Relaxed structures: Pbcn Mo2C(101) on Pbcn W2C(101)

1 cell of Mo2C(101) on 1 of W2C(101), with [010] along [010]; the film is strained by +0.3% and −0.3% in the plane and +0.1% along its normal. The learned potential PET-MAD placed the film on the substrate, for up to three pairs of terminations. DFT then relaxed up to 6 Å on each side of the interface, with the rest of the substrate held and the rest of the film rigid, and the same atoms of each slab alone.

The interface (28 C, 28 Mo and 28 W atoms), relaxed in r2SCAN+rVV10:
84
Lattice="6.063 0 0 0 7.0081 0 0 0 38.4" pbc="T T F"
C 2.151 1.391 7.283
C 0.673 4.933 7.434
W 0.808 2.894 7.497
W 0.758 6.919 7.835
W 3.597 0.171 7.989
W 2.331 4.923 8.893
W 5.308 4.829 9.022
C 3.792 3.446 9.092
C 5.316 6.939 9.223
W 2.308 2.037 9.437
W 5.318 2.058 9.405
W 0.769 6.781 10.701
W 3.797 6.783 10.653
C 0.747 1.851 10.932
C 2.289 5.332 10.942
W 0.733 3.931 11.206
W 3.775 3.883 11.272
W 2.287 1.732 12.391
W 5.318 1.69 12.438
C 3.766 0.271 12.697
C 5.329 3.775 12.697
W 2.287 5.818 13.004
W 5.318 5.861 12.957
W 3.782 3.644 14.139
W 0.755 3.6 14.161
C 2.302 2.179 14.443
C 0.735 5.689 14.439
W 0.755 0.767 14.727
W 3.783 0.723 14.757
W 5.318 5.528 15.92
W 2.288 5.568 15.883
C 5.325 0.604 16.199
C 3.764 4.112 16.195
W 2.291 2.647 16.498
W 5.311 2.694 16.471
W 0.772 0.455 17.647
W 3.772 0.5 17.642
C 0.742 2.534 17.937
C 2.303 6.041 17.941
W 0.754 4.619 18.211
W 3.778 4.581 18.252
W 2.295 2.446 19.39
Mo 5.295 2.393 19.384
C 3.764 0.969 19.69
C 5.329 4.479 19.684
Mo 2.28 6.521 19.992
Mo 5.324 6.558 19.962
Mo 0.75 4.32 21.15
Mo 3.79 4.346 21.142
C 2.303 2.889 21.431
C 0.743 6.391 21.444
Mo 3.78 1.423 21.723
Mo 0.757 1.456 21.715
Mo 5.315 6.243 22.916
Mo 2.293 6.272 22.898
C 5.326 1.311 23.179
C 3.774 4.814 23.19
Mo 2.286 3.357 23.469
Mo 5.317 3.384 23.465
Mo 0.769 1.174 24.632
Mo 3.78 1.192 24.634
C 0.737 3.244 24.942
C 2.284 6.751 24.942
Mo 0.735 5.316 25.199
Mo 3.766 5.287 25.234
Mo 2.284 3.11 26.38
Mo 5.31 3.085 26.404
C 3.771 1.644 26.659
C 5.304 5.168 26.671
Mo 2.279 0.212 26.995
Mo 5.328 0.233 26.973
Mo 3.765 5.053 28.128
Mo 0.656 5.005 28.212
C 2.231 3.588 28.4
C 0.764 0.088 28.486
Mo 3.799 2.168 28.682
Mo 0.661 2.162 28.767
Mo 2.412 6.921 29.8
Mo 5.194 6.947 29.781
Mo 5.358 4.065 30.263
C 5.342 1.954 30.35
Mo 2.355 4.024 30.359
C 3.804 5.458 30.37
Mo 3.497 1.858 31.157

The strained slab of Pbcn Mo2C(101) alone (14 C and 28 Mo atoms), relaxed in r2SCAN+rVV10:
42
Lattice="6.063 0 0 0 7.0081 0 0 0 25.6" pbc="T T F"
C 3.927 0.808 6.969
Mo 5.25 2.342 7.242
C 5.36 4.378 7.196
Mo 5.326 6.381 7.547
Mo 2.45 6.597 7.645
Mo 3.712 4.367 8.605
Mo 0.768 4.303 8.667
C 2.278 2.897 8.836
C 0.769 6.407 8.885
Mo 0.774 1.491 9.124
Mo 3.766 1.474 9.054
Mo 2.252 6.217 10.349
Mo 5.328 6.237 10.351
C 5.309 1.313 10.595
C 3.792 4.795 10.619
Mo 5.344 3.371 10.909
Mo 2.322 3.328 10.951
Mo 0.734 1.135 12.105
Mo 3.775 1.165 12.072
C 0.74 3.208 12.388
C 2.287 6.715 12.388
Mo 0.738 5.279 12.645
Mo 3.768 5.251 12.68
Mo 5.312 3.048 13.85
Mo 2.286 3.074 13.826
C 3.773 1.608 14.105
C 5.307 5.131 14.117
Mo 2.282 0.176 14.441
Mo 5.331 0.197 14.419
Mo 3.768 5.017 15.574
Mo 0.658 4.969 15.657
C 2.233 3.552 15.845
C 0.767 0.051 15.931
Mo 3.801 2.131 16.128
Mo 0.664 2.126 16.212
Mo 2.414 6.885 17.246
Mo 5.197 6.911 17.227
Mo 5.36 4.029 17.708
C 5.345 1.918 17.796
Mo 2.357 3.988 17.805
C 3.806 5.422 17.816
Mo 3.5 1.821 18.603

The interface (28 C, 28 Mo and 28 W atoms), relaxed in r2SCAN+rVV10:
84
Lattice="6.063 0 0 0 7.0081 0 0 0 38.4" pbc="T T F"
C 2.153 1.504 7.581
W 3.8 2.775 7.728
W 0.66 2.984 7.808
C 0.709 5.002 7.803
W 0.856 6.998 8.239
W 3.634 0.186 8.356
W 2.312 4.924 9.225
W 5.313 4.869 9.366
C 3.771 3.426 9.62
C 5.327 6.933 9.601
W 2.248 1.967 9.901
W 5.353 2.012 9.855
W 0.76 6.766 11.094
W 3.778 6.793 11.056
C 2.295 5.332 11.322
C 0.743 1.848 11.386
W 0.746 3.945 11.611
W 3.785 3.887 11.659
W 2.287 1.732 12.798
W 5.318 1.69 12.845
C 3.766 0.271 13.104
C 5.329 3.775 13.104
W 2.287 5.818 13.411
W 5.318 5.861 13.364
W 3.775 3.662 14.546
W 0.753 3.612 14.563
C 0.733 5.701 14.844
C 2.304 2.193 14.853
W 0.753 0.781 15.133
W 3.782 0.726 15.159
W 5.314 5.535 16.32
W 2.285 5.575 16.284
C 5.326 0.608 16.609
C 3.763 4.116 16.599
W 2.287 2.652 16.903
W 5.308 2.695 16.878
W 0.771 0.464 18.06
W 3.771 0.499 18.052
C 2.299 6.043 18.346
C 0.738 2.539 18.351
W 0.749 4.619 18.605
W 3.788 4.596 18.643
Mo 2.296 2.44 19.803
Mo 5.296 2.395 19.802
C 3.764 0.964 20.097
C 5.329 4.478 20.087
Mo 2.282 6.516 20.396
Mo 5.331 6.557 20.36
Mo 3.779 4.353 21.544
Mo 0.749 4.322 21.551
C 2.299 2.894 21.84
C 0.744 6.395 21.847
Mo 3.772 1.427 22.136
Mo 0.752 1.463 22.128
Mo 5.322 6.246 23.312
Mo 2.296 6.283 23.298
C 5.327 1.313 23.589
C 3.773 4.819 23.586
Mo 2.293 3.356 23.883
Mo 5.315 3.39 23.879
Mo 3.773 1.212 25.04
Mo 0.745 1.176 25.073
C 0.746 3.244 25.339
C 2.294 6.752 25.34
Mo 0.745 5.316 25.597
Mo 3.775 5.287 25.632
Mo 2.289 3.119 26.787
Mo 5.333 3.074 26.808
C 3.78 1.674 27.106
C 5.316 5.157 27.056
Mo 5.304 0.216 27.341
Mo 2.292 0.223 27.372
Mo 0.698 4.988 28.588
Mo 3.811 5.046 28.553
C 0.733 0.059 28.828
C 2.278 3.569 28.83
Mo 0.734 2.124 29.048
Mo 3.745 2.08 29.164
Mo 2.412 6.822 30.061
Mo 5.201 0.007 30.182
C 5.352 2.027 30.573
Mo 5.387 4.042 30.624
Mo 2.297 4.214 30.708
C 3.887 5.508 30.849

The strained slab of Pbcn Mo2C(101) alone (14 C and 28 Mo atoms), relaxed in r2SCAN+rVV10:
42
Lattice="6.063 0 0 0 7.0081 0 0 0 25.6" pbc="T T F"
C 3.924 0.943 7.234
Mo 2.273 2.17 7.433
C 5.362 4.472 7.518
Mo 5.338 2.455 7.566
Mo 5.232 6.446 7.917
Mo 2.462 6.624 8.079
Mo 0.752 4.336 9.031
Mo 3.738 4.359 8.982
C 2.284 2.868 9.292
C 0.745 6.398 9.278
Mo 3.814 1.398 9.541
Mo 0.702 1.464 9.567
Mo 2.272 6.226 10.758
Mo 5.326 6.229 10.767
C 3.78 4.787 11.016
C 5.311 1.292 11.075
Mo 2.304 3.312 11.341
Mo 5.33 3.376 11.35
Mo 0.747 1.136 12.538
Mo 3.775 1.172 12.504
C 0.748 3.204 12.804
C 2.296 6.712 12.804
Mo 3.777 5.247 13.096
Mo 0.746 5.276 13.061
Mo 5.335 3.034 14.273
Mo 2.291 3.079 14.251
C 5.317 5.117 14.521
C 3.782 1.634 14.57
Mo 2.294 0.183 14.836
Mo 5.306 0.176 14.806
Mo 3.812 5.006 16.018
Mo 0.7 4.948 16.053
C 0.735 0.019 16.293
C 2.28 3.529 16.295
Mo 0.736 2.084 16.513
Mo 3.747 2.04 16.629
Mo 2.414 6.782 17.526
Mo 5.203 6.975 17.647
C 5.354 1.987 18.037
Mo 5.389 4.002 18.088
Mo 2.299 4.174 18.172
C 3.888 5.468 18.313

The interface (28 C, 28 Mo and 28 W atoms), relaxed in r2SCAN+rVV10:
84
Lattice="6.063 0 0 0 7.0081 0 0 0 38.4" pbc="T T F"
W 2.565 5.11 7.282
C 2.232 1.536 8.074
W 3.74 2.931 8.086
C 0.724 5.04 8.12
W 0.682 2.938 8.185
W 0.874 0.052 8.681
W 3.622 0.082 8.664
W 5.388 4.824 9.709
W 2.29 4.843 9.773
C 5.292 6.902 9.985
C 3.818 3.395 10.053
W 5.374 1.988 10.265
W 2.283 1.952 10.354
W 0.74 6.759 11.501
W 3.779 6.801 11.467
C 0.743 1.841 11.803
C 2.298 5.354 11.819
W 0.746 3.939 12.049
W 3.793 3.882 12.092
W 2.287 1.732 13.23
W 5.318 1.69 13.277
C 3.766 0.271 13.537
C 5.329 3.775 13.537
W 5.287 5.856 13.84
W 2.274 5.82 13.851
W 0.743 3.615 15.013
W 3.767 3.66 14.982
C 2.293 2.193 15.287
C 0.728 5.701 15.295
W 3.774 0.733 15.591
W 0.749 0.782 15.57
W 2.279 5.585 16.743
W 5.3 5.538 16.764
C 5.313 0.614 17.047
C 3.751 4.122 17.036
W 2.277 2.664 17.34
W 5.295 2.703 17.306
W 0.752 0.472 18.497
W 3.753 0.518 18.493
C 0.725 2.554 18.782
C 2.287 6.055 18.791
W 0.736 4.629 19.054
Mo 3.781 4.607 19.087
Mo 2.272 2.427 20.245
Mo 5.295 2.396 20.244
C 3.755 0.967 20.539
C 5.319 4.476 20.537
Mo 2.275 6.516 20.838
Mo 5.314 6.555 20.809
Mo 0.752 4.327 21.997
Mo 3.774 4.354 21.981
C 2.293 2.897 22.285
C 0.734 6.403 22.289
Mo 3.77 1.434 22.576
Mo 0.745 1.468 22.564
Mo 2.288 6.286 23.735
Mo 5.311 6.259 23.75
C 5.321 1.326 24.033
C 3.769 4.832 24.03
Mo 2.282 3.373 24.323
Mo 5.311 3.405 24.315
Mo 0.738 1.175 25.515
Mo 3.767 1.21 25.482
C 0.739 3.243 25.782
C 2.287 6.75 25.782
Mo 0.738 5.314 26.039
Mo 3.768 5.286 26.074
Mo 2.293 3.122 27.204
Mo 5.352 3.075 27.27
C 3.782 1.674 27.528
C 5.301 5.151 27.535
Mo 2.277 0.225 27.806
Mo 5.293 0.209 27.785
Mo 0.73 4.968 29.037
Mo 3.748 4.964 29.041
C 0.761 0.063 29.259
Mo 0.751 2.155 29.426
C 2.249 3.548 29.353
Mo 3.721 2.087 29.552
Mo 2.477 6.826 30.478
Mo 5.289 0.079 30.61
C 5.37 2.1 30.949
Mo 5.323 4.133 30.99
C 3.906 5.552 31.157

The strained slab of Pbcn Mo2C(101) alone (14 C and 28 Mo atoms), relaxed in r2SCAN+rVV10:
42
Lattice="6.063 0 0 0 7.0081 0 0 0 25.6" pbc="T T F"
Mo 3.391 4.578 6.957
C 3.834 0.985 7.666
Mo 2.361 2.413 7.776
C 5.264 4.516 7.766
Mo 5.326 2.406 7.923
Mo 5.188 6.537 8.372
Mo 2.47 6.552 8.418
Mo 0.681 4.305 9.325
Mo 3.756 4.321 9.447
C 2.239 2.861 9.74
C 0.769 6.378 9.678
Mo 0.674 1.468 9.934
Mo 3.771 1.406 10.011
Mo 2.258 6.244 11.162
Mo 5.322 6.236 11.169
C 5.314 1.304 11.468
C 3.773 4.82 11.498
Mo 5.338 3.392 11.749
Mo 2.281 3.351 11.768
Mo 3.769 1.177 12.926
Mo 0.741 1.141 12.959
C 0.742 3.209 13.226
C 2.289 6.716 13.226
Mo 0.74 5.281 13.483
Mo 3.771 5.252 13.518
Mo 2.295 3.088 14.649
Mo 5.355 3.042 14.714
C 3.785 1.64 14.973
C 5.303 5.118 14.979
Mo 5.295 0.175 15.229
Mo 2.28 0.191 15.25
Mo 0.732 4.934 16.481
Mo 3.75 4.931 16.485
C 0.763 0.029 16.703
C 2.252 3.514 16.797
Mo 0.753 2.121 16.87
Mo 3.724 2.053 16.996
Mo 2.48 6.793 17.922
Mo 5.291 0.045 18.054
C 5.373 2.066 18.393
Mo 5.326 4.099 18.434
C 3.908 5.519 18.601
